Relaxed crystal structures

LiB8N8 (P3m1), relaxed in r2SCAN+D4:
{"group": "P3m1", "cell": {"a": 5.024, "c": 6.719}, "sites": [["B", "1a", 0, 0, 0], ["B", "3d", 0.5016, 0.4984, -0.0153], ["N", "1c", "2/3", "1/3", -0.0138], ["N", "3d", 0.1671, 0.8329, 0.0006], ["B", "1a", 0, 0, 0.5527], ["B", "3d", 0.5012, 0.4988, 0.5564], ["N", "1b", "1/3", "2/3", 0.5467], ["N", "3d", 0.8336, 0.1664, 0.5505], ["Li", "1b", "1/3", "2/3", 0.2484]]}

LiB18N18 (C2/m), relaxed in r2SCAN+D4:
{"group": "C2/m", "cell": {"a": 13.008, "b": 7.515, "c": 6.773, "beta": 103.78}, "sites": [["Li", "2a", 0, 0, 0], ["B", "4i", 0.1437, 0, 0.2711], ["B", "4i", 0.4746, 0, 0.2641], ["B", "4i", 0.8069, 0, 0.2583], ["B", "8j", 0.1407, 0.3341, 0.2564], ["B", "8j", 0.4751, 0.3314, 0.2731], ["B", "8j", 0.8081, 0.3333, 0.2642], ["N", "4i", 0.9194, 0, 0.2619], ["N", "4i", 0.2532, 0, 0.2661], ["N", "4i", 0.5848, 0, 0.255], ["N", "8j", 0.9194, 0.3339, 0.2669], ["N", "8j", 0.2518, 0.3332, 0.2569], ["N", "8j", 0.5853, 0.334, 0.259]]}

LiB18N18 (P3m1), no spin, relaxed in r2SCAN+D4:
{"group": "P3m1", "cell": {"a": 7.514, "c": 6.682}, "sites": [["Li", "1a", 0, 0, 0.2451], ["B", "3d", 0.1127, 0.8873, -0.0056], ["B", "3d", 0.4444, 0.5556, 0.0033], ["B", "3d", 0.7772, 0.2228, 0.0098], ["N", "3d", 0.2227, 0.7773, 0.0004], ["N", "3d", 0.5555, 0.4445, 0.0105], ["N", "3d", 0.8892, 0.1108, 0.0058], ["B", "3d", 0.1124, 0.8876, 0.5399], ["B", "3d", 0.4443, 0.5557, 0.5293], ["B", "3d", 0.7775, 0.2225, 0.5317], ["N", "1a", 0, 0, 0.538], ["N", "1b", "1/3", "2/3", 0.5263], ["N", "1c", "2/3", "1/3", 0.5288], ["N", "6e", 0.3337, 0.0002, 0.5321]]}

LiB26N26 (R-3), relaxed in r2SCAN+D4:
{"group": "R-3", "cell": {"a": 9.022, "c": 19.803}, "sites": [["Li", "3a", 0, 0, 0], ["B", "18f", 0.1819, 0.0519, 0.0898], ["B", "18f", 0.4107, 0.9742, 0.0857], ["B", "18f", 0.6403, 0.8972, 0.0848], ["B", "18f", 0.7946, 0.5124, 0.0872], ["B", "6c", 0, 0, 0.4169], ["N", "18f", 0.8212, 0.9489, 0.0857], ["N", "18f", 0.5899, 0.0255, 0.0853], ["N", "18f", 0.3598, 0.1027, 0.088], ["N", "18f", 0.2051, 0.4871, 0.0839], ["N", "6c", 0, 0, 0.7537]]}

TaBN (P-3m1), relaxed in r2SCAN+D4:
{"group": "P-3m1", "cell": {"a": 3.089, "c": 8.263}, "sites": [["Ta", "2c", 0, 0, 0.2204], ["B", "2d", "1/3", "2/3", -0.0119], ["N", "2d", "1/3", "2/3", 0.3321]]}

LiB22N22 (C2/m), relaxed in r2SCAN+D4:
{"group": "C2/m", "cell": {"a": 4.333, "b": 27.501, "c": 6.845, "beta": 105.45}, "sites": [["Li", "2a", 0, 0, 0], ["B", "4i", 0.4296, 0, 0.32], ["B", "8j", 0.409, 0.4541, 0.2754], ["B", "8j", 0.4012, 0.0911, 0.2585], ["B", "8j", 0.3998, 0.3635, 0.2532], ["B", "8j", 0.3983, 0.1819, 0.2485], ["B", "8j", 0.3982, 0.2727, 0.2478], ["N", "4i", 0.7495, 0, 0.28], ["N", "8j", 0.7386, 0.4543, 0.2678], ["N", "8j", 0.7363, 0.0912, 0.262], ["N", "8j", 0.732, 0.3635, 0.2504], ["N", "8j", 0.7317, 0.1819, 0.2488], ["N", "8j", 0.7315, 0.2727, 0.2479]]}

LiB20N20 (P2/m), relaxed in r2SCAN+D4:
{"group": "P2/m", "cell": {"a": 21.624, "b": 2.506, "c": 6.447, "beta": 96.48}, "sites": [["Li", "1a", 0, 0, 0], ["B", "2m", 0.0909, 0, 0.2502], ["B", "2n", 0.1901, 0.5, 0.2342], ["B", "2m", 0.2901, 0, 0.2367], ["B", "2n", 0.3902, 0.5, 0.2432], ["B", "2m", 0.4903, 0, 0.2499], ["B", "2n", 0.5904, 0.5, 0.256], ["B", "2m", 0.6905, 0, 0.2607], ["B", "2n", 0.7906, 0.5, 0.2658], ["B", "2m", 0.891, 0, 0.282], ["B", "2n", 0.9927, 0.5, 0.3355], ["N", "2m", 0.9579, 0, 0.2962], ["N", "2n", 0.0567, 0.5, 0.2516], ["N", "2m", 0.1568, 0, 0.2353], ["N", "2n", 0.2567, 0.5, 0.2349], ["N", "2m", 0.3569, 0, 0.241], ["N", "2n", 0.457, 0.5, 0.2478], ["N", "2m", 0.5571, 0, 0.2542], ["N", "2n", 0.6572, 0.5, 0.2595], ["N", "2m", 0.7573, 0, 0.2636], ["N", "2n", 0.8575, 0.5, 0.2734]]}

LiB20N20 (P-1), relaxed in r2SCAN+D4:
{"group": "P-1", "cell": {"a": 10.902, "b": 5.009, "c": 6.676, "alpha": 89.99, "beta": 100.31, "gamma": 83.4}, "sites": [["Li", "1a", 0, 0, 0], ["B", "2i", 0.9778, 0.2577, 0.2894], ["B", "2i", 0.9779, 0.7534, 0.2894], ["B", "2i", 0.1779, 0.9555, 0.2638], ["B", "2i", 0.1754, 0.4561, 0.254], ["B", "2i", 0.3749, 0.1565, 0.249], ["B", "2i", 0.375, 0.6559, 0.2493], ["B", "2i", 0.5747, 0.8563, 0.2518], ["B", "2i", 0.5748, 0.3562, 0.2514], ["B", "2i", 0.7754, 0.0561, 0.264], ["B", "2i", 0.776, 0.556, 0.2676], ["N", "2i", 0.9102, 0.0224, 0.272], ["N", "2i", 0.9104, 0.5224, 0.2823], ["N", "2i", 0.109, 0.2218, 0.2592], ["N", "2i", 0.1091, 0.7237, 0.2593], ["N", "2i", 0.3091, 0.9227, 0.253], ["N", "2i", 0.3077, 0.423, 0.2477], ["N", "2i", 0.5079, 0.1231, 0.2487], ["N", "2i", 0.508, 0.6228, 0.2494], ["N", "2i", 0.7087, 0.8229, 0.2593], ["N", "2i", 0.7088, 0.3227, 0.259]]}

LiB24N24 (P-31m), relaxed in r2SCAN+D4:
{"group": "P-31m", "cell": {"a": 8.656, "c": 6.579}, "sites": [["Li", "1a", 0, 0, 0], ["B", "2e", 0, 0, 0.3303], ["B", "12l", 0.3336, 0.1664, 0.26], ["B", "6k", 0.5002, 0, 0.2523], ["B", "4h", "1/3", "2/3", 0.2492], ["N", "6k", 0.1671, 0, 0.2708], ["N", "6k", 0.6667, 0, 0.2579], ["N", "12l", 0.5001, 0.1666, 0.2504]]}

LiB28N28 (P-1), relaxed in r2SCAN+D4:
{"group": "P-1", "cell": {"a": 9.009, "b": 8.656, "c": 6.589, "alpha": 89.96, "beta": 90, "gamma": 76.1}, "sites": [["Li", "1a", 0, 0, 0], ["B", "2i", 0, -0.0001, 0.3303], ["B", "2i", 0.2859, 0.9288, 0.2606], ["B", "2i", 0.5716, 0.8571, 0.252], ["B", "2i", 0.8574, 0.7852, 0.2606], ["B", "2i", 0.1426, 0.7139, 0.2607], ["B", "2i", 0.4285, 0.6429, 0.2514], ["B", "2i", 0.7142, 0.5714, 0.2493], ["B", "2i", -0.0001, 0.4997, 0.2531], ["B", "2i", 0.2857, 0.4285, 0.2487], ["B", "2i", 0.5713, 0.3572, 0.2491], ["B", "2i", 0.8566, 0.2857, 0.2602], ["B", "2i", 0.1432, 0.2141, 0.26], ["B", "2i", 0.4286, 0.1428, 0.2497], ["B", "2i", 0.7141, 0.0718, 0.26], ["N", "2i", 0.1432, 0.0477, 0.2709], ["N", "2i", 0.4287, 0.9762, 0.2511], ["N", "2i", 0.7142, 0.9047, 0.2581], ["N", "2i", 0, 0.8329, 0.2713], ["N", "2i", 0.2858, 0.7618, 0.2587], ["N", "2i", 0.5714, 0.6905, 0.2497], ["N", "2i", 0.8571, 0.6189, 0.2513], ["N", "2i", 0.1428, 0.5474, 0.2512], ["N", "2i", 0.4285, 0.4762, 0.2483], ["N", "2i", 0.7141, 0.4048, 0.2499], ["N", "2i", 0, 0.3333, 0.2585], ["N", "2i", 0.2858, 0.2619, 0.2493], ["N", "2i", 0.5713, 0.1906, 0.2497], ["N", "2i", 0.8568, 0.1193, 0.2708]]}

LiB32N32 (P-3m1), relaxed in r2SCAN+rVV10:
{"group": "P-3m1", "cell": {"a": 10.001, "c": 6.538}, "sites": [["Li", "1a", 0, 0, 0], ["B", "2c", 0, 0, 0.3316], ["B", "12j", 0.2504, 0.0004, 0.2602], ["B", "6i", 0.25, 0.75, 0.2525], ["B", "6i", 0.75, 0.25, 0.2487], ["B", "6i", 0.5, 0.5, 0.2491], ["N", "6i", 0.9165, 0.0835, 0.2712], ["N", "6i", 0.1667, 0.8333, 0.2586], ["N", "6i", 0.4167, 0.5833, 0.2507], ["N", "2d", "2/3", "1/3", 0.2473], ["N", "12j", 0.4168, 0.0834, 0.2495]]}

LiB28N28 (P2/m), relaxed in r2SCAN+rVV10:
{"group": "P2/m", "cell": {"a": 4.333, "b": 17.501, "c": 6.542, "beta": 90.32}, "sites": [["Li", "1a", 0, 0, 0], ["B", "2m", 0.0024, 0, 0.3325], ["B", "4o", 0.503, 0.0716, 0.2688], ["B", "4o", 0.0014, 0.1431, 0.259], ["B", "4o", 0.5018, 0.2144, 0.2516], ["B", "4o", 0.0018, 0.2858, 0.2487], ["B", "4o", 0.5018, 0.3572, 0.2489], ["B", "4o", 0.0018, 0.4286, 0.2492], ["B", "2n", 0.5018, 0.5, 0.2494], ["N", "2m", 0.3366, 0, 0.2763], ["N", "4o", 0.8359, 0.0717, 0.2708], ["N", "4o", 0.3354, 0.143, 0.2576], ["N", "4o", 0.8351, 0.2144, 0.2499], ["N", "4o", 0.3351, 0.2858, 0.2489], ["N", "4o", 0.8351, 0.3572, 0.2487], ["N", "4o", 0.3351, 0.4286, 0.2493], ["N", "2n", 0.8351, 0.5, 0.2496]]}

LiB38N38 (P-3), relaxed in r2SCAN+rVV10:
{"group": "P-3", "cell": {"a": 10.898, "c": 6.546}, "sites": [["Li", "1a", 0, 0, 0], ["B", "2c", 0, 0, 0.3317], ["B", "6g", 0.1583, 0.895, 0.2608], ["B", "6g", 0.8423, 0.1057, 0.2606], ["B", "6g", 0.4212, 0.0526, 0.2499], ["B", "6g", 0.579, 0.9474, 0.2517], ["B", "6g", 0.3159, 0.7895, 0.2491], ["B", "6g", 0.6842, 0.2105, 0.2483], ["N", "6g", 0.1407, 0.0176, 0.2716], ["N", "6g", 0.7192, 0.9649, 0.2588], ["N", "6g", 0.2984, 0.9123, 0.2507], ["N", "6g", 0.4036, 0.1754, 0.2502], ["N", "6g", 0.5615, 0.0702, 0.2491], ["N", "6g", 0.4562, 0.807, 0.2491], ["N", "2d", "2/3", "1/3", 0.2469]]}

LiB22N22 (P-1), relaxed in r2SCAN+rVV10:
{"group": "P-1", "cell": {"a": 4.339, "b": 13.916, "c": 7.17, "alpha": 77.34, "beta": 69.51, "gamma": 81.03}, "sites": [["Li", "1a", 0, 0, 0], ["B", "2i", 0.8532, 0.9693, 0.3149], ["B", "2i", 0.3197, 0.0633, 0.2902], ["B", "2i", 0.4181, 0.8819, 0.2738], ["B", "2i", 0.7865, 0.156, 0.2667], ["B", "2i", 0.97, 0.792, 0.2611], ["B", "2i", 0.2458, 0.2477, 0.2543], ["B", "2i", 0.5199, 0.7021, 0.2522], ["B", "2i", 0.7037, 0.339, 0.2483], ["B", "2i", 0.0675, 0.6116, 0.2483], ["B", "2i", 0.1591, 0.4301, 0.2467], ["B", "2i", 0.6135, 0.5209, 0.2471], ["N", "2i", 0.1987, 0.9718, 0.2858], ["N", "2i", 0.6583, 0.0631, 0.2811], ["N", "2i", 0.7516, 0.8824, 0.2733], ["N", "2i", 0.1185, 0.1561, 0.2657], ["N", "2i", 0.3042, 0.7925, 0.2591], ["N", "2i", 0.5801, 0.2476, 0.253], ["N", "2i", 0.8535, 0.7024, 0.2514], ["N", "2i", 0.0372, 0.3392, 0.2477], ["N", "2i", 0.4005, 0.6117, 0.2483], ["N", "2i", 0.4923, 0.4301, 0.2467], ["N", "2i", 0.9467, 0.521, 0.2469]]}

CuB24N24 (P-31m), relaxed in r2SCAN+D4:
{"group": "P-31m", "cell": {"a": 8.659, "c": 6.645}, "sites": [["Cu", "1a", 0, 0, 0], ["B", "2e", 0, 0, 0.3341], ["B", "12l", 0.3339, 0.1667, 0.2623], ["B", "6k", 0.5002, 0, 0.2536], ["B", "4h", "1/3", "2/3", 0.2497], ["N", "6k", 0.1677, 0, 0.2758], ["N", "6k", 0.6665, 0, 0.2605], ["N", "12l", 0.5002, 0.1667, 0.2512]]}

LiB24N24 (P2/m), relaxed in r2SCAN+D4:
{"group": "P2/m", "cell": {"a": 8.675, "b": 7.501, "c": 6.621, "beta": 95.13}, "sites": [["Li", "1a", 0, 0, 0], ["B", "2m", 0.2104, 0, 0.262], ["B", "4o", 0.2077, 0.3339, 0.2512], ["B", "4o", 0.4579, 0.1668, 0.2544], ["B", "2n", 0.4569, 0.5, 0.2503], ["B", "2m", 0.707, 0, 0.2594], ["B", "4o", 0.7071, 0.3337, 0.2594], ["B", "4o", 0.9583, 0.169, 0.2739], ["B", "2n", 0.9578, 0.5, 0.2612], ["N", "2m", 0.8749, 0, 0.2635], ["N", "4o", 0.874, 0.334, 0.2661], ["N", "4o", 0.1234, 0.1661, 0.2558], ["N", "2n", 0.1233, 0.5, 0.2518], ["N", "2m", 0.3747, 0, 0.2566], ["N", "4o", 0.3732, 0.3332, 0.2495], ["N", "4o", 0.6241, 0.1667, 0.2566], ["N", "2n", 0.6234, 0.5, 0.2547]]}

LiB26N26 (P-3), relaxed in r2SCAN+D4:
{"group": "P-3", "cell": {"a": 9.009, "c": 6.583}, "sites": [["Li", "1a", 0, 0, 0], ["B", "2c", 0, 0, 0.3301], ["B", "6g", 0.2313, 0.9234, 0.2603], ["B", "6g", 0.7694, 0.0774, 0.2599], ["B", "6g", 0.5385, 0.1538, 0.2495], ["B", "6g", 0.4617, 0.8461, 0.2523], ["N", "6g", 0.1799, 0.0514, 0.2707], ["N", "6g", 0.641, 0.8974, 0.2583], ["N", "6g", 0.4104, 0.9744, 0.2509], ["N", "6g", 0.7948, 0.5128, 0.2494], ["N", "2d", "1/3", "2/3", 0.2511]]}

LiB26N26 (P-1), relaxed in r2SCAN+D4:
{"group": "P-1", "cell": {"a": 9.015, "b": 9.014, "c": 7.048, "alpha": 94.94, "beta": 69.88, "gamma": 120}, "sites": [["Li", "1a", 0, 0, 0], ["B", "2i", 0.059, 0.0169, 0.3191], ["B", "2i", 0.843, 0.1001, 0.268], ["B", "2i", 0.7648, 0.7877, 0.2677], ["B", "2i", 0.3076, 0.9459, 0.2592], ["B", "2i", 0.1535, 0.3298, 0.2574], ["B", "2i", 0.9999, 0.7144, 0.2573], ["B", "2i", 0.3834, 0.2515, 0.2606], ["B", "2i", 0.5408, 0.8688, 0.2494], ["B", "2i", 0.2333, 0.6387, 0.2496], ["B", "2i", 0.4621, 0.56, 0.2528], ["B", "2i", 0.6934, 0.4833, 0.2534], ["B", "2i", 0.9249, 0.4078, 0.2528], ["B", "2i", 0.6167, 0.1764, 0.2529], ["N", "2i", 0.944, 0.8407, 0.2685], ["N", "2i", 0.0211, 0.1495, 0.2687], ["N", "2i", 0.2525, 0.0721, 0.2761], ["N", "2i", 0.7193, 0.9198, 0.2558], ["N", "2i", 0.6401, 0.6106, 0.2575], ["N", "2i", 0.7948, 0.228, 0.2576], ["N", "2i", 0.3333, 0.3807, 0.2562], ["N", "2i", 0.1804, 0.7661, 0.2547], ["N", "2i", 0.49, 0.9971, 0.2505], ["N", "2i", 0.4133, 0.6896, 0.2486], ["N", "2i", 0.5659, 0.3044, 0.2521], ["N", "2i", 0.1049, 0.4589, 0.2503], ["N", "2i", 0.8737, 0.5356, 0.2514]]}

LiB18N18 (P-3m1), no spin, relaxed in r2SCAN+D4:
{"group": "P-3m1", "cell": {"a": 7.499, "c": 13.497}, "sites": [["Li", "2c", 0, 0, 0.2159], ["B", "2c", 0, 0, 0.0651], ["B", "12j", 0.3334, 0.0012, 0.1176], ["B", "2d", "1/3", "2/3", 0.118], ["B", "2d", "2/3", "1/3", 0.1238], ["N", "6i", 0.8884, 0.1116, 0.112], ["N", "6i", 0.2223, 0.7777, 0.1177], ["N", "6i", 0.5556, 0.4444, 0.1244], ["B", "2c", 0, 0, 0.3835], ["B", "12j", 0.3343, 0.0004, 0.3758], ["B", "2d", "1/3", "2/3", 0.3746], ["B", "2d", "2/3", "1/3", 0.3751], ["N", "6i", 0.1108, 0.8892, 0.3775], ["N", "6i", 0.7778, 0.2222, 0.3762], ["N", "6i", 0.4444, 0.5556, 0.3754]]}
